Relaxed structures: Zn(0001) on MoN-ended MoN(11−20) (δ-MoN structure)

The metal film is strained to fit the substrate, and the learned potential PET-MAD placed it. DFT then relaxed the substrate's upper half and the film's two nearest planes, with the rest of the film rigid.

The substrate's slab alone (48 Mo and 48 N atoms), relaxed in r2SCAN+rVV10:
96
Lattice="0 -11.2597 0 9.9133 -5.6299 0 0 0 28.7493" pbc="T T F"
N 7.589 -12.597 5.5
N 2.324 -9.783 5.5
N 7.589 -6.967 5.5
N 2.324 -4.153 5.5
Mo 7.417 -14.045 6.699
N 3.948 -12.724 6.704
Mo 2.497 -11.231 6.699
Mo 7.474 -11.222 6.731
N 5.965 -9.908 6.703
Mo 2.439 -8.409 6.731
Mo 7.417 -8.415 6.699
N 3.948 -7.094 6.704
Mo 2.497 -5.601 6.699
Mo 7.474 -5.592 6.731
N 5.965 -4.278 6.703
Mo 2.439 -2.779 6.731
N 8.922 -15.46 6.777
N 8.922 -9.83 6.777
N 0.992 -7.015 6.776
N 0.992 -1.385 6.776
Mo 5.124 -14.155 7.994
Mo 9.874 -14.073 8.04
Mo 0.04 -11.259 8.04
Mo 4.79 -11.34 7.994
Mo 5.124 -8.525 7.994
Mo 9.874 -8.443 8.04
Mo 4.79 -5.71 7.994
Mo 0.04 -5.629 8.04
N 6.64 -12.565 8.051
N 3.274 -9.75 8.051
N 6.64 -6.935 8.051
N 3.274 -4.12 8.051
Mo 7.367 -14.084 9.38
Mo 2.546 -11.269 9.38
Mo 7.367 -8.454 9.38
Mo 2.546 -5.639 9.38
N 4.131 -12.714 9.498
N 9.088 -12.714 9.497
N 0.826 -9.899 9.497
N 5.782 -9.899 9.498
N 4.131 -7.084 9.498
N 9.088 -7.084 9.497
N 0.826 -4.269 9.497
N 5.782 -4.269 9.498
Mo 7.503 -11.269 9.615
Mo 2.41 -8.454 9.615
Mo 7.503 -5.639 9.615
Mo 2.41 -2.824 9.615
N 8.258 -15.378 10.9
N 6.612 -12.738 10.913
Mo 5.002 -11.259 10.918
Mo 9.825 -11.264 10.888
N 3.302 -9.922 10.913
N 8.258 -9.748 10.9
Mo 0.088 -8.45 10.887
Mo 4.912 -8.444 10.918
N 6.611 -7.108 10.913
N 1.655 -6.933 10.9
Mo 5.003 -5.63 10.919
Mo 9.825 -5.635 10.891
N 3.302 -4.293 10.913
Mo 0.088 -2.82 10.888
Mo 4.911 -2.815 10.919
N 1.655 -1.303 10.9
N 4.079 -12.696 12.334
N 9.058 -12.67 12.344
Mo 7.457 -11.267 12.319
N 0.855 -9.858 12.342
N 5.835 -9.88 12.334
Mo 2.451 -8.452 12.319
N 4.077 -7.064 12.333
N 9.057 -7.042 12.345
Mo 7.457 -5.636 12.318
N 0.855 -4.226 12.344
N 5.835 -4.249 12.332
Mo 2.455 -2.821 12.319
Mo 7.432 -14.09 12.537
Mo 2.484 -11.274 12.535
Mo 7.431 -8.46 12.536
Mo 2.483 -5.644 12.537
Mo 9.833 -14.115 13.55
Mo 5.078 -14.025 13.541
Mo 0.086 -11.298 13.546
Mo 4.835 -11.21 13.541
Mo 9.83 -8.488 13.547
Mo 5.078 -8.397 13.54
Mo 0.083 -5.672 13.548
Mo 4.837 -5.581 13.54
N 8.384 -15.518 13.694
N 6.48 -12.623 13.683
N 8.384 -9.887 13.696
N 3.433 -9.804 13.683
N 1.529 -7.071 13.696
N 6.479 -6.992 13.682
N 3.433 -4.178 13.683
N 1.528 -1.442 13.696

The substrate's slab alone (48 Mo and 48 N atoms), relaxed in r2SCAN+rVV10:
96
Lattice="0 -11.2597 0 9.9133 -5.6299 0 0 0 28.7493" pbc="T T F"
N 7.589 -12.597 5.5
N 2.324 -9.783 5.5
N 7.589 -6.967 5.5
N 2.324 -4.153 5.5
Mo 7.417 -14.045 6.699
N 3.948 -12.724 6.704
Mo 2.497 -11.231 6.699
Mo 7.474 -11.222 6.731
N 5.965 -9.908 6.703
Mo 2.439 -8.409 6.731
Mo 7.417 -8.415 6.699
N 3.948 -7.094 6.704
Mo 2.497 -5.601 6.699
Mo 7.474 -5.592 6.731
N 5.965 -4.278 6.703
Mo 2.439 -2.779 6.731
N 8.922 -15.46 6.777
N 8.922 -9.83 6.777
N 0.992 -7.015 6.776
N 0.992 -1.385 6.776
Mo 5.124 -14.155 7.994
Mo 9.874 -14.073 8.04
Mo 0.04 -11.259 8.04
Mo 4.79 -11.34 7.994
Mo 5.124 -8.525 7.994
Mo 9.874 -8.443 8.04
Mo 4.79 -5.71 7.994
Mo 0.04 -5.629 8.04
N 6.64 -12.565 8.051
N 3.274 -9.75 8.051
N 6.64 -6.935 8.051
N 3.274 -4.12 8.051
Mo 7.367 -14.084 9.38
Mo 2.546 -11.269 9.38
Mo 7.367 -8.454 9.38
Mo 2.546 -5.639 9.38
N 4.131 -12.714 9.498
N 9.088 -12.714 9.497
N 0.826 -9.899 9.497
N 5.782 -9.899 9.498
N 4.131 -7.084 9.498
N 9.088 -7.084 9.497
N 0.826 -4.269 9.497
N 5.782 -4.269 9.498
Mo 7.503 -11.269 9.615
Mo 2.41 -8.454 9.615
Mo 7.503 -5.639 9.615
Mo 2.41 -2.824 9.615
N 8.251 -15.348 10.906
Mo 4.99 -14.053 10.922
N 6.616 -12.7 10.906
Mo 4.923 -11.238 10.922
Mo 9.821 -11.218 10.879
N 3.298 -9.884 10.906
N 8.251 -9.719 10.906
Mo 0.093 -8.403 10.879
Mo 4.99 -8.423 10.922
N 6.616 -7.07 10.906
N 1.662 -6.904 10.906
Mo 4.923 -5.608 10.922
Mo 9.821 -5.588 10.879
N 3.298 -4.254 10.906
Mo 0.093 -2.773 10.879
N 1.662 -1.274 10.906
N 4.077 -12.705 12.326
N 9.064 -12.743 12.337
Mo 7.475 -11.243 12.33
N 0.85 -9.928 12.337
N 5.836 -9.89 12.326
Mo 2.438 -8.428 12.331
N 4.077 -7.075 12.326
N 9.064 -7.113 12.337
Mo 7.475 -5.613 12.33
N 0.85 -4.298 12.337
N 5.836 -4.26 12.326
Mo 2.438 -2.798 12.331
Mo 7.398 -14.073 12.537
Mo 2.516 -11.258 12.537
Mo 7.398 -8.443 12.537
Mo 2.516 -5.628 12.537
Mo 9.754 -16.793 13.53
Mo 5.087 -14.006 13.541
Mo 4.827 -11.191 13.541
Mo 9.754 -11.163 13.53
Mo 5.087 -8.376 13.541
Mo 0.16 -8.348 13.53
Mo 4.827 -5.561 13.541
Mo 0.16 -2.719 13.53
N 8.373 -15.401 13.706
N 6.493 -12.583 13.673
N 3.42 -9.768 13.673
N 8.373 -9.771 13.706
N 1.54 -6.956 13.707
N 6.493 -6.953 13.673
N 3.42 -4.138 13.673
N 1.54 -1.326 13.707

The strained film alone (76 Zn atoms), relaxed in r2SCAN+rVV10:
76
Lattice="0 -11.2597 0 9.9133 -5.6299 0 0 0 28.7493" pbc="T T F"
Zn 7.651 -14.537 15.944
Zn 3.477 -12.759 15.944
Zn 6.086 -12.463 15.944
Zn 8.694 -12.167 15.944
Zn 1.912 -10.685 15.944
Zn 4.52 -10.389 15.944
Zn 7.129 -10.092 15.944
Zn 9.738 -9.796 15.944
Zn 0.346 -8.611 15.944
Zn 2.955 -8.315 15.944
Zn 5.564 -8.018 15.944
Zn 8.173 -7.722 15.944
Zn 1.39 -6.24 15.944
Zn 3.999 -5.944 15.944
Zn 6.607 -5.648 15.944
Zn 9.216 -5.351 15.944
Zn 2.433 -3.87 15.944
Zn 5.042 -3.574 15.944
Zn 0.868 -1.796 15.944
Zn 6.263 -13.946 18.351
Zn 8.871 -13.65 18.351
Zn 2.089 -12.168 18.351
Zn 4.697 -11.872 18.351
Zn 7.306 -11.576 18.351
Zn 0.524 -10.094 18.351
Zn 3.132 -9.798 18.351
Zn 5.741 -9.501 18.351
Zn 8.35 -9.205 18.351
Zn 1.567 -7.724 18.351
Zn 4.176 -7.427 18.351
Zn 6.784 -7.131 18.351
Zn 9.393 -6.835 18.351
Zn 0.002 -5.649 18.351
Zn 2.611 -5.353 18.351
Zn 5.219 -5.057 18.351
Zn 7.828 -4.761 18.351
Zn 1.045 -3.279 18.351
Zn 3.654 -2.983 18.351
Zn 7.654 -14.538 20.686
Zn 3.481 -12.76 20.686
Zn 6.089 -12.464 20.686
Zn 8.698 -12.168 20.686
Zn 1.915 -10.686 20.686
Zn 4.524 -10.39 20.686
Zn 7.133 -10.094 20.686
Zn 9.742 -9.797 20.686
Zn 0.35 -8.612 20.686
Zn 2.959 -8.316 20.686
Zn 5.567 -8.019 20.686
Zn 8.176 -7.723 20.686
Zn 1.394 -6.242 20.686
Zn 4.002 -5.945 20.686
Zn 6.611 -5.649 20.686
Zn 9.22 -5.353 20.686
Zn 2.437 -3.871 20.686
Zn 5.046 -3.575 20.686
Zn 0.872 -1.797 20.686
Zn 6.263 -13.946 23.056
Zn 8.872 -13.649 23.056
Zn 2.089 -12.168 23.056
Zn 4.698 -11.871 23.056
Zn 7.307 -11.575 23.056
Zn 0.524 -10.094 23.056
Zn 3.133 -9.797 23.056
Zn 5.741 -9.501 23.056
Zn 8.35 -9.205 23.056
Zn 1.567 -7.723 23.056
Zn 4.176 -7.427 23.056
Zn 6.785 -7.131 23.056
Zn 9.394 -6.834 23.056
Zn 0.002 -5.649 23.056
Zn 2.611 -5.353 23.056
Zn 5.22 -5.056 23.056
Zn 7.828 -4.76 23.056
Zn 1.046 -3.279 23.056
Zn 3.654 -2.982 23.056
